Relaxed surfaces of TbIrNiAs2 (P4/nmm)

Miller indices refer to the conventional cell with roughly a = 4.2 Å, c = 9.7 Å. A slab's termination, or an adsorbate's site, needn't be the most stable one. Unless it was free, the lattice is the bulk crystal's, which may come from another functional.

A (112) slab with O added as an adsorbate (12 As, 6 Ir, 6 Ni, 1 O and 6 Tb atoms), relaxed in RPBE with the first 18 atoms held:
31
Lattice="5.9256 0 0 0 11.5126 0 0 0 21.791" pbc="T T F"
As 0 10.552 6.607
As 1.606 2.843 6.665
As 4.319 2.843 6.665
Ni 0 4.533 6.7
Tb 2.963 5.716 7.231
Tb 2.963 0.017 7.335
Ir 1.429 8.728 7.391
Ir 4.496 8.728 7.391
As 0 6.646 7.521
Ni 0 1.194 7.693
Ni 2.963 2.919 8.761
As 2.963 8.967 9.237
Tb 0 3.919 9.503
As 1.478 1.181 9.646
As 4.448 1.181 9.646
Ir 1.434 6.938 9.646
Ir 4.491 6.938 9.646
Tb 0 9.956 9.788
As 2.96 4.898 10.043
Ni 2.936 10.925 10.566
Ni 0.036 1.254 11.549
As 0.03 7.196 11.726
Ir 1.446 5.138 11.894
Ir 4.501 5.135 11.878
Tb 2.932 2.381 11.954
Tb 2.886 8.158 12.29
As 1.347 10.939 12.536
As 4.393 11.221 12.522
As 0.009 3.348 12.711
Ni 5.652 9.223 12.875
O 4.326 8.254 13.734

A (112) slab with O added as an adsorbate (12 As, 6 Ir, 6 Ni, 1 O and 6 Tb atoms), relaxed in RPBE with the first 18 atoms held:
31
Lattice="5.9256 0 0 0 11.5126 0 0 0 21.791" pbc="T T F"
As 0 10.552 6.607
As 1.606 2.843 6.665
As 4.319 2.843 6.665
Ni 0 4.533 6.7
Tb 2.963 5.716 7.231
Tb 2.963 0.017 7.335
Ir 1.429 8.728 7.391
Ir 4.496 8.728 7.391
As 0 6.646 7.521
Ni 0 1.194 7.693
Ni 2.963 2.919 8.761
As 2.963 8.967 9.237
Tb 0 3.919 9.503
As 1.478 1.181 9.646
As 4.448 1.181 9.646
Ir 1.434 6.938 9.646
Ir 4.491 6.938 9.646
Tb 0 9.956 9.788
As 2.936 4.881 10.045
Ni 2.962 10.985 10.521
Ni 0.044 1.217 11.587
As 5.879 7.258 11.713
Tb 2.977 2.352 11.939
Ir 4.552 5.098 11.851
Ir 1.611 5.244 12.07
Tb 2.94 8.193 12.253
Ni 5.877 9.387 12.544
As 0.136 3.37 12.613
As 1.602 11.058 12.607
As 4.331 11.132 12.623
O 2.388 6.567 13.414

A (112) slab with O added as an adsorbate (12 As, 6 Ir, 6 Ni, 1 O and 6 Tb atoms), relaxed in RPBE with the first 18 atoms held:
31
Lattice="5.9256 0 0 0 11.5126 0 0 0 21.791" pbc="T T F"
As 0 10.552 6.607
As 1.606 2.843 6.665
As 4.319 2.843 6.665
Ni 0 4.533 6.7
Tb 2.963 5.716 7.231
Tb 2.963 0.017 7.335
Ir 1.429 8.728 7.391
Ir 4.496 8.728 7.391
As 0 6.646 7.521
Ni 0 1.194 7.693
Ni 2.963 2.919 8.761
As 2.963 8.967 9.237
Tb 0 3.919 9.503
As 1.478 1.181 9.646
As 4.448 1.181 9.646
Ir 1.434 6.938 9.646
Ir 4.491 6.938 9.646
Tb 0 9.956 9.788
As 2.963 4.905 10.039
Ni 2.963 10.98 10.518
Ni 0 1.172 11.599
As 0 7.289 11.711
Tb 2.963 2.293 11.935
Ir 1.374 5.129 11.982
Ir 4.552 5.129 11.982
Tb 2.963 8.181 12.137
Ni 0 9.38 12.589
As 1.619 11.056 12.631
As 4.307 11.056 12.631
As 0 3.277 12.699
O 2.963 6.177 12.945

A (112) slab with CO added as an adsorbate (12 As, 1 C, 6 Ir, 6 Ni, 1 O and 6 Tb atoms), relaxed in RPBE with the first 18 atoms held:
32
Lattice="5.9256 0 0 0 11.5126 0 0 0 21.791" pbc="T T F"
As 0 10.552 6.607
As 1.606 2.843 6.665
As 4.319 2.843 6.665
Ni 0 4.533 6.7
Tb 2.963 5.716 7.231
Tb 2.963 0.017 7.335
Ir 1.429 8.728 7.391
Ir 4.496 8.728 7.391
As 0 6.646 7.521
Ni 0 1.194 7.693
Ni 2.963 2.919 8.761
As 2.963 8.967 9.237
Tb 0 3.919 9.503
As 1.478 1.181 9.646
As 4.448 1.181 9.646
Ir 1.434 6.938 9.646
Ir 4.491 6.938 9.646
Tb 0 9.956 9.788
As 2.994 4.899 10.047
Ni 2.961 10.973 10.527
Ni 5.891 1.215 11.576
As 0.03 7.303 11.762
Tb 2.966 2.362 11.935
Ir 1.393 5.183 11.881
Tb 2.961 8.27 12.075
Ir 4.322 5.403 12.18
As 0.017 3.357 12.619
Ni 0.079 9.421 12.573
As 1.632 11.148 12.64
As 4.343 11.062 12.608
C 3.967 5.62 13.996
O 3.723 5.759 15.132

A (112) slab with CO added as an adsorbate (12 As, 1 C, 6 Ir, 6 Ni, 1 O and 6 Tb atoms), relaxed in RPBE with the first 18 atoms held:
32
Lattice="5.9256 0 0 0 11.5126 0 0 0 21.791" pbc="T T F"
As 0 10.552 6.607
As 1.606 2.843 6.665
As 4.319 2.843 6.665
Ni 0 4.533 6.7
Tb 2.963 5.716 7.231
Tb 2.963 0.017 7.335
Ir 1.429 8.728 7.391
Ir 4.496 8.728 7.391
As 0 6.646 7.521
Ni 0 1.194 7.693
Ni 2.963 2.919 8.761
As 2.963 8.967 9.237
Tb 0 3.919 9.503
As 1.478 1.181 9.646
As 4.448 1.181 9.646
Ir 1.434 6.938 9.646
Ir 4.491 6.938 9.646
Tb 0 9.956 9.788
As 2.963 4.913 9.998
Ni 2.963 10.992 10.531
Ni 0 1.262 11.589
As 0 7.384 11.741
Tb 2.963 2.348 11.936
Ir 1.466 5.289 12.028
Ir 4.459 5.29 12.028
Tb 2.963 8.359 12.144
Ni -0.001 9.491 12.569
As 1.606 11.159 12.637
As 4.318 11.159 12.639
As 0 3.393 12.69
C 2.963 5.96 13.205
O 2.962 6.795 14.121

A (112) slab (12 As, 6 Ir, 6 Ni and 6 Tb atoms), relaxed in RPBE with the first 18 atoms held:
30
Lattice="5.9256 0 0 0 11.5126 0 0 0 21.791" pbc="T T F"
As 0 10.552 6.607
As 1.606 2.843 6.665
As 4.319 2.843 6.665
Ni 0 4.533 6.7
Tb 2.963 5.716 7.231
Tb 2.963 0.017 7.335
Ir 1.429 8.728 7.391
Ir 4.496 8.728 7.391
As 0 6.646 7.521
Ni 0 1.194 7.693
Ni 2.963 2.919 8.761
As 2.963 8.967 9.237
Tb 0 3.919 9.503
As 1.478 1.181 9.646
As 4.448 1.181 9.646
Ir 1.434 6.938 9.646
Ir 4.491 6.938 9.646
Tb 0 9.956 9.788
As 2.96 4.906 10.055
Ni 2.957 10.954 10.528
Ni 0.014 1.169 11.601
As 5.918 7.23 11.772
Ir 4.491 5.147 11.901
Ir 1.428 5.154 11.902
Tb 2.966 2.341 11.951
Tb 2.951 8.165 12.062
Ni 5.868 9.348 12.584
As 1.586 11.009 12.615
As 4.291 11.058 12.635
As 0.002 3.326 12.679
